Relaxed point defects in La4Y2O6P3Cu3 (Cmc21)

Each is one defect in a periodic cell, named by the atoms that it adds and removes. Nearby atoms may have rearranged, and its site needn't be the most stable one. Unless it was free, the lattice is the bulk crystal's, which may come from another functional.

One O vacancy (Cu18La24O35P18Y12, charge +2), loosely relaxed in r2SCAN:
107
Lattice="5.9707 10.3412 0 5.9707 -10.3412 0 0 0 -14.8835" pbc="T T T"
O 5.953 -5.623 -13.859
O 3.882 -2.407 -13.851
O 9.837 1.106 -13.857
O 6.016 1.292 -13.857
O 8.065 4.537 -13.856
O 5.966 8.086 -13.851
O 8.065 -2.358 -13.846
O 3.941 4.58 -13.846
Y 3.983 -4.609 -13.354
Y 7.969 2.301 -13.355
Y 7.967 -4.601 -13.337
La 5.985 -1.155 -13.263
Y 9.961 -1.155 -13.336
La 5.984 5.741 -13.271
La 5.824 -7.958 -13.239
Y 1.98 -1.383 -13.225
Y 4.18 2.418 -13.225
Cu 1.997 1.147 -11.4
P 3.938 0.024 -11.266
Cu 5.985 -5.725 -11.17
Cu 3.986 -2.303 -11.185
Cu 7.982 -2.314 -11.2
P 0.022 -0.001 -11.231
Cu 5.974 1.139 -11.168
Cu 9.935 1.12 -11.19
P 2.001 3.431 -11.215
Cu 3.965 4.599 -11.172
Cu 7.981 4.582 -11.194
Cu 5.961 8.052 -11.151
P 1.999 -3.452 -11.108
P 5.977 -3.448 -11.092
P 9.947 -3.444 -11.074
P 7.965 -0.007 -11.092
P 5.979 3.441 -11.118
P 9.945 3.45 -11.115
La 5.967 -8.062 -8.874
La 3.975 -4.593 -8.873
La 7.978 -4.578 -8.869
La 5.989 -1.184 -8.866
La 2.001 -1.147 -8.864
La 9.929 -1.15 -8.867
La 3.971 2.31 -8.867
La 7.977 2.301 -8.871
La 5.971 5.722 -8.866
O 5.981 -5.766 -8.207
O 3.972 -2.282 -8.18
O 7.962 -2.297 -8.155
O 1.994 1.147 -8.204
O 5.951 1.14 -8.213
O 9.966 1.149 -8.178
O 3.975 4.579 -8.175
O 7.965 4.595 -8.168
O 5.983 8.054 -8.206
O 5.975 -8.154 -6.412
O 3.888 -4.534 -6.417
O 8.06 -4.538 -6.409
O 5.975 -1.263 -6.415
O 2.086 -1.094 -6.402
O 9.851 -1.099 -6.408
O 3.885 2.348 -6.402
O 8.053 2.344 -6.416
O 5.969 5.634 -6.415
Y 3.989 -2.297 -5.892
Y 7.958 -2.298 -5.874
Y 9.948 1.147 -5.896
Y 1.987 1.15 -5.913
Y 3.983 4.602 -5.89
Y 7.961 4.597 -5.891
La 5.967 -5.734 -5.82
La 5.979 1.141 -5.82
La 5.963 8.033 -5.816
Cu 5.959 -8.048 -3.8
Cu 3.963 -4.579 -3.753
Cu 7.973 -4.577 -3.756
Cu 2.002 -1.139 -3.804
Cu 9.927 -1.143 -3.755
Cu 3.967 2.311 -3.804
Cu 7.968 2.31 -3.753
P 5.968 -3.439 -3.651
Cu 5.974 -1.16 -3.733
P 3.987 -0.01 -3.678
P 11.927 0.001 -3.687
P 5.964 3.449 -3.655
P 9.946 3.445 -3.669
P 1.996 3.459 -3.683
Cu 5.971 5.735 -3.73
P 1.995 -3.44 -3.649
P 7.962 0.001 -3.642
P 3.982 6.887 -3.641
La 1.988 1.153 -1.655
La 7.973 4.59 -1.457
La 5.974 -5.732 -1.444
La 3.948 -2.272 -1.42
La 7.98 -2.307 -1.445
La 9.943 1.145 -1.445
La 5.933 1.173 -1.422
La 3.956 4.569 -1.424
La 5.984 8.084 -1.421
O 5.964 5.752 -0.767
O 6.059 -8.093 -0.68
O 3.986 -4.588 -0.744
O 7.97 -4.612 -0.713
O 5.961 -1.14 -0.739
O 9.968 -1.148 -0.714
O 7.955 2.29 -0.745
O 1.991 -0.95 -0.541
O 3.809 2.2 -0.54

One O vacancy (Cu18La24O35P18Y12, charge +1, atomic moments summing to 0.4 μB), relaxed in r2SCAN:
107
Lattice="5.9707 10.3412 0 5.9707 -10.3412 0 0 0 -14.8835" pbc="T T T"
O 5.96 -5.619 -13.861
O 3.891 -2.386 -13.853
O 9.836 1.098 -13.859
O 6.004 1.273 -13.858
O 8.062 4.541 -13.855
O 3.92 4.575 -13.852
O 5.959 8.107 -13.856
O 8.06 -2.354 -13.844
Y 3.982 -4.603 -13.347
Y 7.964 -4.598 -13.335
Y 1.979 -1.325 -13.259
La 5.977 -1.152 -13.261
Y 9.957 -1.154 -13.335
Y 7.964 2.3 -13.346
Y 4.131 2.392 -13.261
La 5.979 5.741 -13.271
La 5.845 -7.969 -13.244
Cu 2.013 1.136 -11.457
Cu 5.982 -5.73 -11.171
Cu 3.985 -2.309 -11.184
Cu 7.979 -2.312 -11.198
P 0.016 -0.003 -11.168
P 3.963 0.009 -11.169
Cu 5.979 1.145 -11.166
Cu 9.94 1.125 -11.188
P 1.999 3.436 -11.162
Cu 3.964 4.597 -11.177
Cu 7.977 4.583 -11.2
Cu 5.962 8.051 -11.158
P 5.976 -3.454 -11.096
P 1.998 -3.447 -11.117
P 9.946 -3.444 -11.083
P 7.968 -0.003 -11.097
P 5.973 3.439 -11.119
P 9.944 3.451 -11.106
La 5.983 -8.069 -8.887
La 3.969 -4.591 -8.873
La 7.979 -4.59 -8.872
La 5.981 -1.175 -8.87
La 2.007 -1.137 -8.884
La 9.933 -1.146 -8.87
La 3.959 2.299 -8.885
La 7.979 2.299 -8.872
La 5.974 5.724 -8.872
O 5.971 -5.758 -8.202
O 3.976 -2.292 -8.172
O 7.962 -2.302 -8.156
O 1.993 1.144 -8.18
O 5.961 1.148 -8.204
O 9.963 1.152 -8.171
O 3.984 4.584 -8.171
O 7.963 4.593 -8.168
O 5.98 8.045 -8.202
O 5.976 -8.155 -6.406
O 3.886 -4.54 -6.412
O 8.06 -4.544 -6.406
O 5.972 -1.261 -6.411
O 2.086 -1.093 -6.399
O 9.856 -1.096 -6.406
O 3.883 2.347 -6.4
O 8.056 2.348 -6.412
O 5.971 5.633 -6.413
Y 3.984 -2.297 -5.896
Y 7.959 -2.298 -5.885
Y 1.988 1.149 -5.903
Y 9.953 1.15 -5.897
Y 3.984 4.597 -5.895
Y 7.96 4.596 -5.893
La 5.968 -5.741 -5.825
La 5.974 1.146 -5.824
La 5.968 8.036 -5.823
Cu 5.963 -8.051 -3.78
Cu 3.965 -4.58 -3.756
Cu 7.972 -4.581 -3.76
Cu 2.002 -1.139 -3.792
Cu 9.932 -1.14 -3.759
Cu 3.966 2.312 -3.791
Cu 7.968 2.308 -3.756
P 1.995 -3.444 -3.654
P 5.97 -3.438 -3.657
Cu 5.971 -1.158 -3.739
P 3.981 -0.005 -3.667
P 7.964 -0.001 -3.652
P 11.935 0.003 -3.671
P 9.946 3.445 -3.668
P 1.995 3.451 -3.667
P 5.967 3.452 -3.658
Cu 5.969 5.736 -3.735
P 3.979 6.89 -3.652
La 1.994 1.151 -1.575
La 5.971 -5.727 -1.442
La 3.952 -2.283 -1.425
La 7.979 -2.303 -1.437
La 9.935 1.146 -1.442
La 5.947 1.169 -1.424
La 3.957 4.584 -1.429
La 7.978 4.591 -1.449
La 5.975 8.074 -1.426
O 5.97 5.747 -0.764
O 6.024 -8.073 -0.706
O 3.984 -4.588 -0.737
O 7.963 -4.604 -0.719
O 5.964 -1.144 -0.745
O 9.962 -1.146 -0.719
O 7.955 2.296 -0.737
O 1.989 -1.031 -0.613
O 3.88 2.242 -0.614

One P vacancy (Cu18La24O36P17Y12, charge +1), loosely relaxed in r2SCAN:
107
Lattice="5.9707 10.3412 0 5.9707 -10.3412 0 0 0 -14.8835" pbc="T T T"
O 8.037 -2.341 -13.854
O 3.881 4.571 -13.863
O 5.948 8.139 -13.866
O 5.971 -5.647 -13.843
O 3.882 -2.325 -13.817
O 2.145 1.062 -13.786
O 9.862 1.097 -13.835
O 5.942 1.242 -13.81
O 8.059 4.539 -13.846
Y 1.946 -1.183 -13.357
Y 9.947 -1.151 -13.354
Y 3.991 2.357 -13.353
La 5.986 -8.054 -13.254
Y 3.984 -4.602 -13.343
Y 7.953 -4.588 -13.349
La 5.98 -1.154 -13.272
Y 7.962 2.299 -13.344
La 5.966 5.747 -13.277
Cu 2.089 1.096 -11.257
Cu 5.985 -5.739 -11.189
Cu 3.954 -2.32 -11.221
Cu 7.974 -2.311 -11.199
Cu 9.946 1.132 -11.21
Cu 5.99 1.195 -11.211
Cu 3.961 4.615 -11.195
Cu 7.959 4.588 -11.206
Cu 5.952 8.043 -11.182
P 1.984 -3.417 -11.108
P 5.958 -3.423 -11.106
P 9.936 -3.434 -11.103
P 0.044 -0.023 -11.102
P 7.934 -0.009 -11.099
P 2.029 3.426 -11.105
P 5.935 3.449 -11.109
P 9.941 3.455 -11.108
La 5.986 -8.074 -8.884
La 3.968 -4.592 -8.875
La 7.971 -4.59 -8.87
La 1.987 -1.151 -8.863
La 5.984 -1.18 -8.855
La 9.941 -1.139 -8.869
La 3.97 2.332 -8.861
La 7.971 2.301 -8.876
La 5.965 5.731 -8.868
O 5.969 -5.755 -8.205
O 3.979 -2.28 -8.176
O 7.951 -2.296 -8.157
O 2.023 1.133 -8.187
O 5.943 1.13 -8.211
O 9.953 1.154 -8.176
O 3.979 4.589 -8.158
O 7.958 4.594 -8.169
O 5.985 8.044 -8.195
O 5.982 -8.165 -6.427
O 3.883 -4.539 -6.419
O 8.054 -4.544 -6.407
O 5.975 -1.265 -6.411
O 2.081 -1.101 -6.408
O 9.853 -1.095 -6.413
O 8.052 2.345 -6.419
O 3.884 2.359 -6.405
O 5.97 5.63 -6.409
Y 3.98 -2.3 -5.891
Y 7.961 -2.302 -5.877
Y 1.99 1.146 -5.895
Y 9.955 1.147 -5.898
Y 3.98 4.602 -5.877
Y 7.955 4.597 -5.895
La 5.969 -5.749 -5.83
La 5.97 1.146 -5.819
La 5.967 8.037 -5.816
Cu 3.965 -4.59 -3.765
Cu 7.965 -4.589 -3.769
Cu 5.966 -1.159 -3.752
Cu 2 -1.14 -3.768
Cu 9.934 -1.135 -3.767
Cu 3.964 2.307 -3.768
Cu 7.973 2.307 -3.766
Cu 5.97 5.734 -3.752
P 5.971 -10.333 -3.668
Cu 5.968 -8.054 -3.746
P 1.998 -3.453 -3.665
P 9.941 -3.452 -3.671
P 5.967 -3.442 -3.669
P 3.974 -0.005 -3.667
P 7.964 -0.002 -3.665
P 1.992 3.44 -3.665
P 9.947 3.44 -3.668
P 5.973 3.451 -3.671
La 7.966 -2.301 -1.461
La 3.96 4.599 -1.461
La 5.961 8.063 -1.458
La 5.973 -5.727 -1.439
La 3.959 -2.304 -1.442
La 2.013 1.137 -1.437
La 9.936 1.138 -1.442
La 5.963 1.172 -1.44
La 7.969 4.591 -1.442
O 5.971 5.747 -0.761
O 5.988 -8.056 -0.731
O 3.983 -4.59 -0.715
O 7.951 -4.589 -0.728
O 1.978 -1.155 -0.73
O 5.966 -1.145 -0.748
O 9.94 -1.147 -0.727
O 3.978 2.312 -0.728
O 7.952 2.288 -0.713

One P vacancy (Cu18La24O36P17Y12, charge -1), relaxed in r2SCAN:
107
Lattice="5.9707 10.3412 0 5.9707 -10.3412 0 0 0 -14.8835" pbc="T T T"
O 3.909 -2.378 -13.856
O 8.037 -2.379 -13.856
O 5.968 1.272 -13.854
O 5.972 -5.664 -13.837
O 2.102 1.079 -13.845
O 9.831 1.083 -13.848
O 3.896 4.559 -13.847
O 8.038 4.561 -13.846
O 5.969 8.233 -13.798
Y 3.988 -4.623 -13.33
Y 7.948 -4.618 -13.335
Y 2.054 -1.158 -13.317
La 5.975 -1.125 -13.252
Y 9.891 -1.147 -13.31
Y 3.973 2.295 -13.332
Y 7.968 2.296 -13.329
La 5.971 5.78 -13.256
La 5.959 -8.125 -13.178
Cu 5.972 -5.75 -11.205
Cu 3.995 -2.323 -11.203
Cu 7.955 -2.32 -11.202
Cu 1.981 1.078 -11.188
Cu 9.971 1.077 -11.169
Cu 5.966 1.176 -11.189
Cu 3.96 4.611 -11.207
Cu 7.969 4.612 -11.207
Cu 5.976 8.167 -11.245
P 5.973 -3.477 -11.115
P 1.982 -3.386 -11.117
P 9.963 -3.385 -11.112
P 3.988 -0.007 -11.117
P 7.939 -0.003 -11.12
P 1.998 3.433 -11.122
P 9.932 3.449 -11.122
P 5.963 3.464 -11.111
La 5.96 -8.125 -8.991
La 3.974 -4.627 -8.9
La 7.969 -4.617 -8.893
La 2.059 -1.15 -8.899
La 5.981 -1.15 -8.913
La 9.901 -1.129 -8.925
La 3.951 2.303 -8.883
La 7.988 2.303 -8.882
La 5.972 5.765 -8.89
O 5.976 -5.766 -8.214
O 3.998 -2.323 -8.168
O 7.955 -2.324 -8.174
O 1.999 1.133 -8.161
O 5.964 1.16 -8.199
O 4 4.607 -8.172
O 7.94 4.609 -8.172
O 5.976 8.098 -8.219
O 9.929 1.146 -8.147
O 5.97 -8.179 -6.419
O 3.888 -4.562 -6.41
O 8.055 -4.559 -6.409
O 5.977 -1.25 -6.412
O 2.103 -1.104 -6.401
O 9.846 -1.099 -6.404
O 3.883 2.36 -6.409
O 8.049 2.362 -6.404
O 5.97 5.664 -6.419
La 5.97 -5.781 -5.851
Y 3.993 -2.308 -5.907
Y 7.958 -2.303 -5.912
Y 1.984 1.148 -5.91
Y 9.951 1.15 -5.905
Y 3.985 4.605 -5.905
Y 7.955 4.606 -5.905
La 5.968 1.148 -5.831
La 5.968 8.062 -5.842
Cu 3.968 -4.593 -3.768
Cu 7.968 -4.593 -3.769
Cu 5.969 -1.162 -3.753
Cu 2.006 -1.139 -3.766
Cu 9.932 -1.138 -3.764
Cu 3.966 2.311 -3.762
Cu 7.969 2.312 -3.765
Cu 5.968 -8.062 -3.748
P 1.997 -3.451 -3.666
P 9.944 -3.451 -3.664
P 5.971 -3.449 -3.673
P 0.002 -0.001 -3.658
P 3.979 -0.002 -3.661
P 7.964 -0.001 -3.663
P 1.993 3.438 -3.661
P 9.948 3.438 -3.659
P 5.97 3.461 -3.667
Cu 5.968 5.745 -3.748
La 5.968 -5.765 -1.41
La 3.971 -2.314 -1.44
La 7.967 -2.309 -1.44
La 2.004 1.142 -1.42
La 9.929 1.14 -1.423
La 5.969 1.169 -1.434
La 3.96 4.598 -1.432
La 7.972 4.6 -1.432
La 5.969 8.085 -1.415
O 5.97 -1.136 -0.76
O 5.965 -8.078 -0.721
O 3.986 -4.615 -0.723
O 7.951 -4.612 -0.726
O 2.008 -1.161 -0.722
O 9.935 -1.158 -0.72
O 3.979 2.307 -0.719
O 7.958 2.31 -0.717
O 5.968 5.779 -0.739

One La vacancy (Cu18La23O36P18Y12, charge -3), loosely relaxed in r2SCAN:
107
Lattice="5.9707 10.3412 0 5.9707 -10.3412 0 0 0 -14.8835" pbc="T T T"
O 5.97 -5.249 -13.892
O 2.417 0.903 -13.889
O 9.53 0.906 -13.887
O 5.969 8.127 -13.853
O 3.896 -2.345 -13.843
O 8.049 -2.347 -13.846
O 5.97 1.258 -13.847
O 3.913 4.558 -13.844
O 8.034 4.554 -13.843
Y 3.98 -4.584 -13.329
Y 7.962 -4.586 -13.33
Y 1.995 -1.159 -13.332
Y 9.946 -1.155 -13.331
La 5.975 -1.141 -13.258
Y 3.99 2.295 -13.33
Y 7.952 2.291 -13.33
La 5.975 5.75 -13.258
Cu 5.975 -5.786 -11.308
Cu 1.956 1.165 -11.331
Cu 9.992 1.164 -11.327
Cu 3.975 -2.301 -11.187
Cu 7.972 -2.303 -11.188
Cu 5.973 1.153 -11.171
Cu 3.966 4.584 -11.197
Cu 7.984 4.582 -11.197
Cu 5.974 8.054 -11.18
P 3.977 -6.89 -11.07
P 5.97 -3.458 -11.066
P 1.995 -3.445 -11.087
P 9.949 -3.444 -11.094
P 3.966 0.012 -11.059
P 7.975 0.011 -11.057
P 5.972 3.445 -11.088
P 1.997 3.453 -11.072
P 5.971 10.328 -11.084
La 5.975 -8.062 -8.972
La 3.985 -4.614 -8.904
La 7.965 -4.612 -8.902
La 5.975 -1.168 -8.879
La 1.996 -1.127 -8.902
La 9.951 -1.124 -8.902
La 3.942 2.301 -8.907
La 8.003 2.298 -8.906
La 5.974 5.72 -8.87
O 5.974 -5.738 -8.174
O 3.98 -2.299 -8.158
O 7.967 -2.299 -8.158
O 1.994 1.143 -8.156
O 5.97 1.15 -8.182
O 9.953 1.145 -8.155
O 5.97 8.027 -8.176
O 3.992 4.602 -8.148
O 7.954 4.6 -8.148
O 5.974 -8.149 -6.451
O 3.89 -4.543 -6.412
O 8.057 -4.545 -6.41
O 5.973 -1.264 -6.399
O 2.087 -1.092 -6.409
O 9.858 -1.092 -6.41
O 3.882 2.35 -6.411
O 8.064 2.349 -6.41
O 5.974 5.632 -6.394
Y 3.977 -2.303 -5.904
Y 7.968 -2.303 -5.903
Y 1.967 1.162 -5.896
Y 9.977 1.164 -5.895
Y 3.975 4.591 -5.892
Y 7.972 4.591 -5.892
La 5.971 -5.77 -5.814
La 5.972 1.153 -5.828
La 5.972 8.055 -5.819
Cu 3.974 -4.587 -3.75
Cu 7.968 -4.587 -3.751
Cu 5.971 -1.158 -3.75
Cu 2.004 -1.129 -3.754
Cu 9.938 -1.128 -3.752
Cu 3.963 2.305 -3.751
Cu 7.979 2.304 -3.751
Cu 5.971 5.737 -3.775
P 5.974 -10.329 -3.687
P 2.004 -3.447 -3.682
P 5.974 -3.444 -3.661
P 9.944 -3.447 -3.683
P 3.976 0.001 -3.655
P 7.97 0.001 -3.654
P 2.001 3.445 -3.675
P 9.945 3.445 -3.679
P 5.975 3.451 -3.689
Cu 5.971 -8.044 -3.636
La 3.967 -2.304 -1.431
La 7.975 -2.304 -1.432
La 5.972 1.176 -1.431
La 3.978 4.598 -1.445
La 7.966 4.596 -1.445
La 5.971 8.057 -1.445
La 5.972 -5.741 -1.316
La 1.984 1.153 -1.318
La 9.958 1.154 -1.315
O 5.972 -8.034 -0.944
O 5.974 5.75 -0.763
O 3.916 -4.587 -0.747
O 8.028 -4.587 -0.748
O 1.967 -1.206 -0.75
O 9.975 -1.206 -0.75
O 5.972 -1.141 -0.749
O 4.017 2.351 -0.748
O 7.925 2.351 -0.747

One La vacancy (Cu18La23O36P18Y12, charge -2, atomic moments summing to 0.7 μB), relaxed in r2SCAN:
107
Lattice="5.9707 10.3412 0 5.9707 -10.3412 0 0 0 -14.8835" pbc="T T T"
O 5.973 -5.245 -13.886
O 2.418 0.904 -13.885
O 9.528 0.905 -13.883
O 5.972 1.253 -13.851
O 3.917 4.561 -13.85
O 5.972 8.12 -13.854
O 3.895 -2.344 -13.848
O 8.047 -2.342 -13.848
O 8.028 4.561 -13.849
Y 3.979 -4.584 -13.351
Y 7.968 -4.584 -13.351
Y 1.996 -1.16 -13.352
Y 9.95 -1.16 -13.352
Y 3.997 2.295 -13.351
Y 7.949 2.295 -13.35
La 5.971 -1.145 -13.277
La 5.973 5.743 -13.279
Cu 5.975 -5.812 -11.331
Cu 1.962 1.154 -11.339
Cu 9.994 1.157 -11.34
Cu 3.98 -2.316 -11.185
Cu 7.97 -2.315 -11.186
Cu 5.976 1.143 -11.166
Cu 3.97 4.573 -11.195
Cu 7.982 4.572 -11.197
Cu 5.976 8.047 -11.178
P 3.972 -6.877 -11.083
P 5.969 -3.454 -11.06
P 1.994 -3.436 -11.091
P 9.947 -3.435 -11.091
P 0 -0.001 -11.088
P 3.969 0.019 -11.052
P 7.974 0.021 -11.058
P 1.999 3.464 -11.088
P 5.971 3.452 -11.091
La 5.977 -8.061 -8.94
La 3.981 -4.612 -8.874
La 7.965 -4.614 -8.874
La 5.976 -1.166 -8.851
La 1.998 -1.126 -8.878
La 9.947 -1.122 -8.879
La 3.945 2.303 -8.88
La 8.002 2.297 -8.877
La 5.975 5.723 -8.847
O 5.971 -5.74 -8.172
O 3.981 -2.299 -8.154
O 7.966 -2.302 -8.154
O 1.993 1.148 -8.153
O 5.97 1.155 -8.179
O 9.956 1.151 -8.152
O 5.97 8.033 -8.175
O 3.991 4.602 -8.146
O 7.955 4.598 -8.146
O 5.974 -8.149 -6.451
O 3.89 -4.544 -6.41
O 8.055 -4.545 -6.409
O 5.973 -1.263 -6.395
O 2.087 -1.09 -6.408
O 9.857 -1.089 -6.409
O 3.883 2.35 -6.41
O 8.062 2.349 -6.409
O 5.974 5.633 -6.392
Y 3.976 -2.302 -5.89
Y 7.968 -2.302 -5.89
Y 1.967 1.164 -5.881
Y 9.978 1.166 -5.88
Y 3.974 4.593 -5.88
Y 7.972 4.592 -5.879
La 5.97 -5.774 -5.8
La 5.972 1.153 -5.815
La 5.971 8.057 -5.81
Cu 3.974 -4.588 -3.75
Cu 7.968 -4.588 -3.751
Cu 5.97 -1.159 -3.751
Cu 2.002 -1.128 -3.754
Cu 9.938 -1.128 -3.752
Cu 3.962 2.304 -3.751
Cu 7.979 2.303 -3.751
Cu 5.971 5.737 -3.776
P 5.973 -10.327 -3.689
P 2.004 -3.446 -3.688
P 5.974 -3.445 -3.661
P 9.943 -3.447 -3.687
P 3.974 0 -3.656
P 7.971 0 -3.655
P 2.001 3.445 -3.679
P 9.944 3.445 -3.681
P 5.974 3.451 -3.693
Cu 5.97 -8.043 -3.62
La 3.979 4.597 -1.46
La 7.964 4.598 -1.461
La 5.972 8.053 -1.458
La 3.964 -2.305 -1.447
La 7.977 -2.303 -1.447
La 5.972 1.175 -1.445
La 5.973 -5.745 -1.321
La 1.983 1.156 -1.321
La 9.959 1.155 -1.32
O 5.97 -8.034 -0.954
O 3.917 -4.587 -0.753
O 8.028 -4.586 -0.753
O 1.966 -1.206 -0.755
O 9.977 -1.207 -0.754
O 5.971 -1.143 -0.755
O 4.019 2.351 -0.753
O 7.925 2.351 -0.752
O 5.973 5.749 -0.77

One Y vacancy (Cu18La24O36P18Y11, charge -3), loosely relaxed in r2SCAN:
107
Lattice="5.9707 10.3412 0 5.9707 -10.3412 0 0 0 -14.8835" pbc="T T T"
O 8.053 -2.317 -13.854
O 1.698 0.876 -13.933
O 6.357 1.034 -13.93
O 9.891 1.088 -13.852
O 3.89 4.986 -13.928
O 5.942 8.132 -13.855
O 5.957 -5.613 -13.848
O 3.876 -2.374 -13.847
O 8.083 4.547 -13.844
La 6.011 -8.044 -13.259
Y 3.983 -4.596 -13.323
Y 7.95 -4.541 -13.338
Y 1.948 -1.185 -13.338
La 5.956 -1.115 -13.257
Y 9.954 -1.147 -13.335
Y 8.014 2.281 -13.338
La 5.952 5.718 -13.255
Cu 3.96 4.544 -11.251
Cu 5.975 -5.731 -11.168
Cu 3.968 -2.315 -11.183
Cu 7.977 -2.294 -11.185
Cu 2.049 1.148 -11.248
Cu 9.949 1.134 -11.185
Cu 5.943 1.188 -11.246
Cu 7.982 4.586 -11.185
Cu 5.965 8.049 -11.167
P 3.98 -6.89 -11.074
P 5.97 -3.45 -11.084
P 1.994 -3.445 -11.077
P 9.941 -3.448 -11.064
P 0.008 -0.006 -11.067
P 7.962 0.014 -11.056
P 7.945 -6.885 -11.023
P 3.982 -0.023 -11.035
P 5.99 3.458 -11.034
La 5.991 -8.067 -8.893
La 3.972 -4.594 -8.871
La 7.985 -4.603 -8.894
La 5.961 -1.161 -8.889
La 2.017 -1.13 -8.889
La 9.944 -1.144 -8.883
La 3.98 2.3 -8.94
La 7.96 2.311 -8.893
La 5.96 5.7 -8.891
O 5.96 -5.741 -8.167
O 7.965 -2.293 -8.154
O 5.986 1.136 -8.17
O 9.95 1.148 -8.154
O 5.972 8.039 -8.175
O 3.979 -2.313 -8.141
O 1.99 1.144 -8.149
O 3.978 4.603 -8.147
O 7.972 4.609 -8.141
O 5.977 -8.157 -6.41
O 3.887 -4.541 -6.389
O 8.059 -4.541 -6.407
O 5.974 -1.259 -6.41
O 2.084 -1.098 -6.406
O 9.855 -1.093 -6.394
O 3.891 2.35 -6.446
O 8.057 2.351 -6.408
O 5.968 5.637 -6.41
Y 3.985 -2.288 -5.888
Y 7.953 -2.3 -5.902
Y 2.011 1.16 -5.893
Y 9.954 1.161 -5.902
Y 3.98 4.575 -5.892
Y 7.952 4.594 -5.889
La 5.98 -5.751 -5.816
La 5.949 1.161 -5.813
La 5.974 8.04 -5.823
Cu 3.966 -4.584 -3.794
Cu 7.976 -4.585 -3.761
Cu 2 -1.139 -3.76
Cu 9.935 -1.135 -3.773
Cu 7.974 2.309 -3.761
Cu 5.98 -8.056 -3.747
P 1.993 -3.451 -3.688
P 5.976 -3.437 -3.697
P 9.945 -3.449 -3.665
Cu 5.971 -1.152 -3.745
P 0.005 0.005 -3.668
P 3.975 -0.01 -3.691
P 7.964 0.004 -3.663
Cu 3.975 2.306 -3.654
P 2.001 3.445 -3.698
P 9.953 3.441 -3.697
P 5.98 3.46 -3.696
Cu 5.963 5.736 -3.743
La 5.953 -5.715 -1.448
La 3.968 -2.318 -1.447
La 7.963 -2.287 -1.444
La 2.013 1.13 -1.357
La 5.978 1.176 -1.354
La 9.957 1.152 -1.444
La 3.955 4.593 -1.357
La 7.996 4.602 -1.446
La 5.962 8.046 -1.44
O 3.984 2.301 -0.999
O 5.948 -7.981 -0.789
O 7.873 -4.558 -0.764
O 2.001 -1.246 -0.763
O 5.936 -1.197 -0.785
O 8.037 2.358 -0.763
O 6.034 5.742 -0.785
O 3.984 -4.593 -0.727
O 9.95 -1.143 -0.727

One Cu vacancy (Cu17La24O36P18Y12, charge -1), loosely relaxed in r2SCAN:
107
Lattice="5.9707 10.3412 0 5.9707 -10.3412 0 0 0 -14.8835" pbc="T T T"
O 3.879 -2.353 -13.852
O 3.879 4.542 -13.865
O 5.975 -5.634 -13.838
O 8.055 -2.352 -13.843
O 2.093 1.097 -13.842
O 9.849 1.094 -13.84
O 5.965 1.253 -13.845
O 8.058 4.544 -13.837
O 5.97 8.149 -13.839
Y 3.982 -4.599 -13.329
Y 7.998 -4.618 -13.281
Y 1.982 -1.151 -13.331
La 5.968 -1.155 -13.261
Y 9.956 -1.158 -13.31
Y 3.984 2.343 -13.282
Y 7.948 2.302 -13.31
La 5.978 -8.043 -13.25
La 5.896 5.698 -13.179
Cu 5.972 -5.74 -11.2
Cu 3.969 -2.314 -11.207
Cu 7.967 -2.294 -11.212
Cu 2.001 1.133 -11.21
Cu 5.979 1.141 -11.198
Cu 9.942 1.138 -11.216
Cu 7.993 4.579 -11.219
Cu 5.983 8.072 -11.199
P 3.983 -6.891 -11.103
P 5.969 -3.454 -11.106
P 1.994 -3.445 -11.106
P 9.947 -3.395 -11.119
P 0.006 -0.001 -11.107
P 3.973 -0.005 -11.103
P 7.964 0.005 -11.112
P 1.997 3.441 -11.122
P 5.995 3.417 -11.122
La 8.01 -4.606 -8.958
La 3.975 2.34 -8.954
La 5.981 -8.062 -8.904
La 3.975 -4.595 -8.891
La 5.979 -1.179 -8.886
La 2.002 -1.139 -8.887
La 9.945 -1.146 -8.904
La 7.97 2.306 -8.904
La 5.948 5.706 -8.948
O 5.983 -5.745 -8.202
O 3.979 -2.299 -8.166
O 7.969 -2.306 -8.177
O 5.967 1.141 -8.202
O 2.004 1.154 -8.178
O 9.953 1.15 -8.175
O 3.984 4.599 -8.198
O 7.958 4.601 -8.178
O 5.973 8.03 -8.2
O 5.978 -8.152 -6.414
O 3.887 -4.544 -6.412
O 8.068 -4.549 -6.426
O 5.975 -1.264 -6.414
O 2.088 -1.094 -6.41
O 9.859 -1.1 -6.409
O 3.891 2.362 -6.425
O 8.055 2.354 -6.411
O 5.966 5.63 -6.429
Y 3.984 -2.298 -5.9
Y 7.965 -2.306 -5.915
Y 1.997 1.157 -5.915
Y 9.954 1.151 -5.911
Y 3.985 4.597 -5.921
Y 7.955 4.598 -5.914
La 5.979 -5.746 -5.834
La 5.969 1.15 -5.836
La 5.971 8.035 -5.833
Cu 3.966 -4.588 -3.764
Cu 7.976 -4.587 -3.766
Cu 5.972 -1.158 -3.751
Cu 2 -1.138 -3.765
Cu 9.936 -1.139 -3.762
Cu 3.967 2.311 -3.765
Cu 7.974 2.309 -3.762
P 5.971 -10.337 -3.666
Cu 5.969 -8.054 -3.749
P 1.995 -3.451 -3.662
P 5.974 -3.443 -3.67
P 3.978 -0.003 -3.667
P 7.967 -0.002 -3.66
P 1.996 3.443 -3.666
P 9.949 3.444 -3.66
P 5.974 3.453 -3.667
Cu 5.969 5.734 -3.748
P 3.978 6.891 -3.664
La 5.98 -5.722 -1.423
La 3.964 -2.304 -1.441
La 7.975 -2.309 -1.426
La 2.01 1.147 -1.427
La 9.934 1.144 -1.424
La 5.963 1.171 -1.426
La 3.962 4.59 -1.434
La 7.964 4.596 -1.414
La 5.962 8.052 -1.411
O 5.974 -8.038 -0.751
O 5.968 -1.149 -0.752
O 3.982 -4.596 -0.718
O 7.964 -4.596 -0.702
O 1.988 -1.151 -0.721
O 9.946 -1.152 -0.715
O 3.982 2.303 -0.705
O 7.953 2.3 -0.714
O 5.96 5.74 -0.713
